Relaxed structures from a DFT study of In on P's site at the P core of the perfect 60° dislocation in InP (F-43m)

They can include metastable forms and reference structures, such as a clean host or a free molecule. Learned potentials proposed many of the starting structures, and made any amorphous part.

Carriers that the clean core traps (288 In and 288 P atoms, charge +1, net moment 1 μB), relaxed in r2SCAN:
576
Lattice="19.6787 -20.5315 -0.9592 23.5939 20.5315 0.4259 0 0 16.707" pbc="T T T"
P 23.934 -3.847 -0.057
In 19.051 -2.973 -0.065
In 26.345 -2.988 -0.051
P 16.706 -3.876 0.038
P 21.713 -7.255 0.127
P 29.09 -7.187 0.142
In 24.119 -6.407 0.095
P 31.575 -3.566 0.095
P 21.518 -17.533 0.208
In 23.973 -16.656 0.202
P 24.138 -14.09 0.224
In 26.583 -13.257 0.232
P 26.643 -10.671 0.195
In 21.779 -9.815 0.201
In 29.076 -9.798 0.223
In 16.909 -6.419 0.207
In 31.517 -6.221 0.196
P 11.436 -0.642 0.225
In 16.809 -16.682 0.269
P 16.952 -14.129 0.337
In 19.345 -13.24 0.262
P 19.38 -10.683 0.262
In 14.625 -9.855 0.396
P 14.554 -7.323 0.407
In 34.202 -2.89 0.41
P 12.245 -10.714 0.535
In 12.058 -3.095 0.455
In 9.822 -6.624 0.642
P 42.149 -0.466 0.58
In 37.472 0.436 0.615
P 35 -0.414 0.696
P 7.408 -7.333 0.764
P 9.801 -4.133 0.806
P 38.003 2.956 0.769
In 5.349 -2.934 0.931
In 33.45 4.065 0.942
In 35.859 7.301 0.89
P 33.442 6.571 1.002
P 6.051 -0.45 1.133
In 8.578 0.391 1.15
In 1.329 0.466 1.099
P 31.092 3.183 1.07
In 31.015 10.681 1.105
P 9.218 2.901 1.192
In 28.66 7.351 1.175
P 28.618 9.875 1.207
In 11.796 3.622 1.299
P 11.774 6.263 1.265
P 26.311 6.422 1.305
In 14.19 7.219 1.328
P 14.208 9.832 1.262
P 21.486 9.814 1.343
In 16.646 10.677 1.328
In 23.883 10.692 1.308
P 23.949 13.249 1.345
P 16.725 13.26 1.329
In 26.341 14.15 1.297
In 26.448 3.878 1.359
P 19.117 6.394 1.386
In 21.522 7.253 1.372
In 19.172 14.095 1.368
P 19.402 16.657 1.434
P 26.54 16.7 1.392
In 21.86 17.547 1.436
P 14.931 -0.545 1.505
P 16.861 2.963 1.454
P 24.107 2.96 1.472
In 19.27 3.831 1.479
In 17.275 0.416 1.644
P 22.158 -0.462 1.727
P 29.32 -0.419 1.717
In 24.524 0.427 1.714
P 20.279 -3.848 2.043
In 22.663 -2.988 2.005
In 31.423 0.858 2.024
P 27.679 -3.802 2.073
In 15.505 -3.008 2.113
In 30.12 -2.893 2.122
P 25.374 -7.243 2.195
In 20.489 -6.4 2.208
In 27.796 -6.379 2.213
P 17.938 -17.572 2.347
In 20.355 -16.658 2.301
P 20.524 -14.1 2.344
In 22.939 -13.23 2.312
P 22.992 -10.665 2.291
P 30.277 -10.721 2.323
In 25.413 -9.817 2.275
P 18.11 -7.273 2.296
P 32.729 -7.159 2.308
In 15.808 -13.239 2.435
In 18.191 -9.822 2.353
P 15.811 -10.701 2.471
In 13.362 -6.489 2.507
In 35.202 -6.387 2.455
P 13.226 -3.966 2.514
P 35.39 -3.809 2.505
In 11.049 -9.913 2.64
In 37.908 -2.992 2.566
P 11.014 -7.404 2.712
P 38.567 -0.486 2.695
In 41.019 0.431 2.672
In 34.049 0.682 2.826
In 6.281 -6.445 2.871
In 8.769 -3.174 2.922
In 36.951 3.919 2.871
P 6.371 -3.908 2.998
P 34.558 3.163 3.008
P 37.015 6.446 2.963
In 32.259 7.373 3.106
P 2.454 -0.428 3.187
In 4.923 0.463 3.217
P 5.479 2.993 3.248
In 29.917 4.048 3.17
P 32.218 9.886 3.177
P 9.529 -0.732 3.275
In 7.987 3.796 3.277
P 8.105 6.38 3.284
P 29.868 6.556 3.25
In 10.567 7.192 3.34
In 13.004 10.749 3.335
In 27.444 10.724 3.308
P 13.14 2.848 3.405
P 15.453 6.375 3.431
In 25.114 7.28 3.397
P 17.861 9.813 3.421
P 25.067 9.83 3.389
In 20.282 10.668 3.432
P 27.479 13.262 3.371
In 22.778 14.113 3.441
In 13.561 0.271 3.468
P 27.646 3.011 3.453
In 15.558 3.791 3.51
In 22.897 3.842 3.548
P 22.735 6.396 3.463
In 17.877 7.239 3.465
P 20.362 13.233 3.453
P 23.008 16.67 3.518
In 25.427 17.59 3.492
P 20.517 2.969 3.585
P 18.542 -0.455 3.773
P 25.757 -0.471 3.837
In 20.917 0.427 3.783
In 28.075 0.5 3.767
P 23.931 -3.846 4.119
In 19.055 -2.973 4.114
In 26.343 -2.988 4.125
P 16.713 -3.879 4.22
P 21.712 -7.254 4.302
P 29.09 -7.188 4.318
In 24.118 -6.407 4.271
P 31.575 -3.566 4.272
P 21.515 -17.532 4.384
In 16.81 -16.684 4.445
In 23.969 -16.653 4.374
P 24.137 -14.088 4.399
In 26.582 -13.255 4.405
In 19.345 -13.24 4.438
P 19.379 -10.683 4.438
P 26.643 -10.669 4.371
In 21.778 -9.815 4.377
In 29.077 -9.8 4.398
In 16.909 -6.42 4.385
In 31.517 -6.222 4.372
P 11.418 -0.638 4.419
P 16.953 -14.13 4.511
In 14.626 -9.857 4.57
P 14.556 -7.327 4.577
In 12.063 -3.091 4.621
In 34.203 -2.891 4.587
P 12.246 -10.715 4.71
In 9.823 -6.62 4.818
P 42.138 -0.466 4.756
In 37.475 0.436 4.791
P 7.409 -7.334 4.94
P 35.002 -0.415 4.872
P 38.004 2.956 4.946
P 9.803 -4.13 4.978
In 5.351 -2.935 5.104
In 33.45 4.065 5.118
In 35.859 7.3 5.066
P 31.092 3.182 5.246
P 33.442 6.57 5.178
P 6.043 -0.45 5.315
In 8.571 0.387 5.336
In 1.312 0.469 5.272
In 31.015 10.681 5.282
P 9.213 2.897 5.374
P 11.773 6.258 5.441
In 28.66 7.351 5.352
P 14.207 9.829 5.438
P 28.618 9.875 5.383
In 11.792 3.615 5.465
In 26.448 3.878 5.535
P 26.311 6.422 5.481
In 14.188 7.215 5.502
In 21.52 7.252 5.548
P 21.485 9.813 5.52
In 16.644 10.675 5.504
In 23.883 10.692 5.484
P 23.948 13.249 5.522
P 16.724 13.258 5.506
In 19.17 14.094 5.544
In 26.341 14.149 5.472
P 16.857 2.959 5.629
P 24.107 2.959 5.648
P 19.115 6.391 5.562
P 19.398 16.656 5.611
P 26.541 16.699 5.568
In 21.854 17.546 5.611
P 14.918 -0.552 5.678
In 19.266 3.828 5.654
In 17.264 0.409 5.817
P 22.16 -0.462 5.905
P 29.319 -0.419 5.893
In 24.526 0.428 5.892
P 20.281 -3.848 6.223
P 27.678 -3.802 6.249
In 22.664 -2.988 6.183
In 31.423 0.857 6.199
In 15.506 -3.006 6.29
In 30.119 -2.893 6.298
P 25.374 -7.243 6.371
In 20.489 -6.4 6.385
In 27.796 -6.38 6.389
P 17.937 -17.571 6.525
In 20.354 -16.659 6.479
P 20.524 -14.1 6.521
In 22.939 -13.23 6.488
P 22.991 -10.665 6.467
P 30.277 -10.722 6.5
In 18.191 -9.822 6.531
In 25.412 -9.817 6.451
P 18.11 -7.273 6.474
P 32.729 -7.16 6.484
In 15.808 -13.243 6.61
P 15.812 -10.705 6.644
In 35.201 -6.387 6.631
In 13.364 -6.5 6.677
P 13.23 -3.979 6.678
P 35.39 -3.809 6.683
In 37.908 -2.992 6.745
In 11.049 -9.918 6.814
P 11.014 -7.409 6.885
P 38.567 -0.486 6.874
In 41.018 0.431 6.853
In 6.281 -6.447 7.046
In 34.049 0.681 7.001
In 36.951 3.918 7.047
In 8.772 -3.18 7.093
P 37.015 6.445 7.139
P 6.373 -3.91 7.171
P 34.559 3.162 7.184
In 29.917 4.046 7.347
In 32.259 7.371 7.282
P 2.433 -0.428 7.36
In 4.89 0.473 7.377
P 5.472 2.997 7.422
In 7.979 3.805 7.448
P 29.868 6.554 7.427
P 32.218 9.883 7.353
P 9.549 -0.741 7.472
P 8.102 6.385 7.46
In 10.566 7.191 7.513
In 13.003 10.749 7.51
In 27.443 10.723 7.484
P 27.478 13.262 7.547
P 13.138 2.848 7.581
P 27.646 3.01 7.629
P 15.451 6.375 7.607
P 22.735 6.395 7.639
In 17.876 7.238 7.641
In 25.113 7.28 7.573
P 17.86 9.812 7.598
P 25.066 9.829 7.565
In 20.281 10.667 7.609
P 20.36 13.232 7.629
In 22.775 14.112 7.617
In 13.577 0.28 7.652
In 15.559 3.792 7.686
In 22.897 3.841 7.724
P 23.001 16.669 7.693
In 25.418 17.589 7.663
P 20.516 2.967 7.761
P 18.541 -0.456 7.945
In 28.077 0.499 7.944
P 25.759 -0.471 8.014
In 20.918 0.426 7.959
P 23.933 -3.847 8.296
In 19.055 -2.974 8.292
In 26.345 -2.989 8.302
In 24.118 -6.408 8.448
P 16.709 -3.874 8.401
P 31.575 -3.567 8.448
P 26.643 -10.669 8.548
P 21.712 -7.255 8.479
P 29.09 -7.188 8.494
In 31.517 -6.222 8.548
P 21.515 -17.532 8.563
In 16.809 -16.683 8.623
In 23.968 -16.652 8.553
P 24.136 -14.087 8.577
In 26.58 -13.254 8.584
In 19.345 -13.241 8.615
P 19.38 -10.684 8.614
In 21.778 -9.816 8.554
In 29.077 -9.8 8.573
In 16.909 -6.417 8.563
P 11.44 -0.671 8.591
P 16.952 -14.129 8.69
In 14.628 -9.867 8.745
P 14.56 -7.337 8.746
In 12.072 -3.125 8.785
In 34.203 -2.89 8.764
P 12.245 -10.718 8.886
P 42.14 -0.466 8.937
In 9.823 -6.636 8.993
P 35.001 -0.414 9.049
In 37.473 0.436 8.969
P 7.407 -7.339 9.116
P 9.805 -4.144 9.148
P 38.004 2.956 9.123
In 35.859 7.297 9.242
In 5.336 -2.938 9.266
In 33.45 4.063 9.295
P 31.092 3.181 9.422
P 33.442 6.569 9.355
P 6.001 -0.443 9.476
In 8.493 0.405 9.468
In 1.316 0.468 9.457
P 9.2 2.895 9.546
In 28.659 7.348 9.528
In 31.014 10.675 9.458
In 11.781 3.615 9.631
P 11.771 6.257 9.617
P 14.207 9.829 9.614
P 28.616 9.873 9.56
In 26.337 14.148 9.646
In 26.448 3.877 9.712
P 19.115 6.391 9.739
P 26.31 6.421 9.658
In 14.187 7.216 9.676
In 21.521 7.252 9.724
P 21.484 9.812 9.696
In 16.645 10.675 9.68
In 23.881 10.691 9.659
P 23.945 13.248 9.697
P 16.724 13.258 9.682
In 19.171 14.094 9.721
P 26.529 16.699 9.74
P 16.858 2.959 9.806
P 24.106 2.958 9.825
In 19.269 3.828 9.83
P 19.399 16.656 9.789
In 21.857 17.547 9.791
P 14.918 -0.542 9.87
In 17.277 0.41 9.993
P 22.161 -0.463 10.082
P 29.32 -0.42 10.07
In 24.526 0.427 10.068
P 20.283 -3.849 10.399
P 27.679 -3.803 10.426
In 22.666 -2.989 10.359
In 31.423 0.857 10.377
P 25.374 -7.243 10.548
In 15.511 -3 10.477
In 30.12 -2.894 10.475
P 22.991 -10.665 10.644
In 25.412 -9.817 10.629
P 18.111 -7.275 10.65
In 20.491 -6.401 10.562
In 27.797 -6.38 10.566
P 17.937 -17.571 10.703
In 20.354 -16.658 10.657
P 20.523 -14.1 10.699
In 22.938 -13.23 10.666
P 30.277 -10.72 10.676
In 18.191 -9.824 10.707
P 32.729 -7.159 10.661
In 15.808 -13.241 10.789
P 15.81 -10.702 10.826
In 13.372 -6.53 10.85
In 35.202 -6.386 10.808
P 13.243 -4.007 10.842
P 35.39 -3.808 10.859
In 37.908 -2.992 10.922
In 11.048 -9.924 10.992
In 41.017 0.432 11.031
P 11.014 -7.415 11.064
P 38.566 -0.485 11.051
In 6.269 -6.463 11.22
In 34.049 0.681 11.179
In 36.951 3.919 11.225
P 6.334 -3.924 11.341
In 8.734 -3.238 11.253
P 37.014 6.445 11.316
P 34.558 3.163 11.362
P 2.447 -0.427 11.544
In 29.917 4.045 11.523
In 32.258 7.368 11.459
P 32.216 9.88 11.53
P 9.431 -0.758 11.589
In 4.906 0.476 11.572
P 5.474 3 11.602
In 7.98 3.804 11.629
P 8.102 6.385 11.638
P 29.867 6.553 11.603
In 10.564 7.195 11.689
In 25.112 7.278 11.75
P 25.062 9.827 11.742
In 13.004 10.75 11.687
In 27.439 10.718 11.66
P 27.467 13.256 11.723
P 13.137 2.906 11.773
P 27.645 3.009 11.806
P 15.455 6.389 11.785
P 22.733 6.394 11.816
In 17.883 7.245 11.819
P 17.863 9.817 11.775
In 20.284 10.67 11.786
P 20.362 13.234 11.806
In 22.778 14.113 11.795
In 25.426 17.589 11.845
In 13.683 0.402 11.867
P 20.516 2.967 11.938
In 15.583 3.815 11.867
In 22.898 3.841 11.901
P 23.007 16.67 11.871
P 18.544 -0.457 12.124
In 20.92 0.427 12.136
In 28.076 0.498 12.121
P 25.758 -0.472 12.191
P 11.459 -0.839 12.281
P 23.934 -3.847 12.473
In 19.062 -2.973 12.469
In 26.345 -2.989 12.479
In 24.119 -6.408 12.625
P 16.718 -3.881 12.573
P 31.575 -3.566 12.625
P 21.515 -17.531 12.74
In 23.969 -16.652 12.734
P 26.643 -10.668 12.725
In 21.779 -9.816 12.732
P 21.713 -7.255 12.657
P 29.09 -7.187 12.671
In 16.911 -6.425 12.739
In 31.517 -6.222 12.726
In 16.809 -16.683 12.8
P 24.137 -14.087 12.755
In 26.581 -13.253 12.762
In 19.345 -13.24 12.793
P 19.38 -10.684 12.792
In 29.077 -9.799 12.751
P 16.952 -14.129 12.867
In 14.627 -9.861 12.928
P 14.556 -7.33 12.938
In 34.203 -2.89 12.941
In 12.04 -3.243 12.955
P 12.245 -10.717 13.065
P 42.142 -0.465 13.114
In 37.473 0.436 13.147
In 9.813 -6.653 13.172
P 35.001 -0.414 13.226
P 7.396 -7.345 13.293
P 9.753 -4.158 13.33
P 38.003 2.956 13.3
In 35.859 7.298 13.42
In 5.355 -2.936 13.458
In 33.45 4.064 13.472
P 33.442 6.57 13.532
In 1.318 0.468 13.635
P 31.092 3.182 13.6
In 31.01 10.67 13.635
P 6.062 -0.442 13.653
In 8.575 0.4 13.713
P 9.221 2.903 13.72
In 28.658 7.346 13.706
P 28.612 9.87 13.737
In 11.797 3.653 13.85
P 11.773 6.279 13.798
P 26.309 6.42 13.835
P 14.208 9.835 13.792
In 23.883 10.693 13.838
In 26.341 14.151 13.826
In 26.447 3.876 13.889
P 19.117 6.393 13.916
In 14.194 7.224 13.861
In 21.522 7.253 13.902
P 21.485 9.814 13.873
In 16.647 10.678 13.859
P 23.949 13.25 13.875
P 16.725 13.261 13.859
In 19.172 14.095 13.898
P 26.543 16.703 13.921
P 14.907 -0.539 14.035
P 16.861 2.962 13.986
P 24.106 2.958 14.002
In 19.273 3.83 14.009
P 19.401 16.657 13.965
In 21.858 17.547 13.968
P 29.319 -0.42 14.248
In 17.271 0.413 14.165
In 24.526 0.427 14.245
P 22.161 -0.464 14.258
In 22.667 -2.989 14.537
P 20.283 -3.849 14.577
P 27.679 -3.803 14.603
In 15.5 -3.016 14.632
In 31.422 0.857 14.554
P 25.375 -7.243 14.725
In 20.491 -6.401 14.739
In 27.797 -6.38 14.743
In 30.12 -2.893 14.652
In 20.354 -16.658 14.834
In 22.939 -13.23 14.844
P 22.992 -10.665 14.822
In 25.413 -9.817 14.806
P 18.111 -7.275 14.828
P 32.73 -7.157 14.838
P 17.938 -17.571 14.879
P 20.524 -14.1 14.876
P 30.277 -10.715 14.854
In 18.191 -9.824 14.884
In 15.807 -13.24 14.967
P 15.811 -10.702 15.005
In 13.364 -6.498 15.039
In 35.203 -6.386 14.986
P 13.221 -3.968 15.047
P 35.391 -3.808 15.036
In 37.909 -2.991 15.099
In 11.05 -9.918 15.17
P 11.014 -7.407 15.243
P 38.567 -0.485 15.228
In 41.019 0.432 15.208
In 6.279 -6.448 15.402
In 34.048 0.682 15.356
In 36.951 3.919 15.402
P 6.365 -3.909 15.529
In 8.763 -3.184 15.461
P 34.558 3.163 15.539
P 37.014 6.446 15.494
In 32.259 7.371 15.637
P 2.462 -0.428 15.712
In 4.931 0.468 15.749
In 29.917 4.047 15.701
P 32.218 9.884 15.708
P 9.541 -0.744 15.797
P 5.481 2.997 15.776
In 7.988 3.802 15.81
P 8.105 6.384 15.813
P 29.868 6.555 15.781
In 27.442 10.723 15.838
P 13.146 2.857 15.944
In 10.565 7.201 15.877
In 25.114 7.28 15.927
P 25.066 9.829 15.919
In 13.005 10.752 15.866
P 27.476 13.262 15.902
In 13.595 0.287 16.033
P 27.646 3.01 15.983
In 15.566 3.799 16.044
P 15.455 6.38 15.963
P 22.735 6.395 15.993
In 17.88 7.242 15.996
P 17.863 9.816 15.952
In 20.284 10.669 15.963
P 20.363 13.234 15.983
In 22.779 14.114 15.972
P 23.009 16.671 16.047
In 25.429 17.59 16.022
P 20.517 2.968 16.116
In 22.898 3.841 16.078
P 18.536 -0.455 16.298
In 20.915 0.426 16.31
In 28.076 0.499 16.298
P 25.758 -0.471 16.368
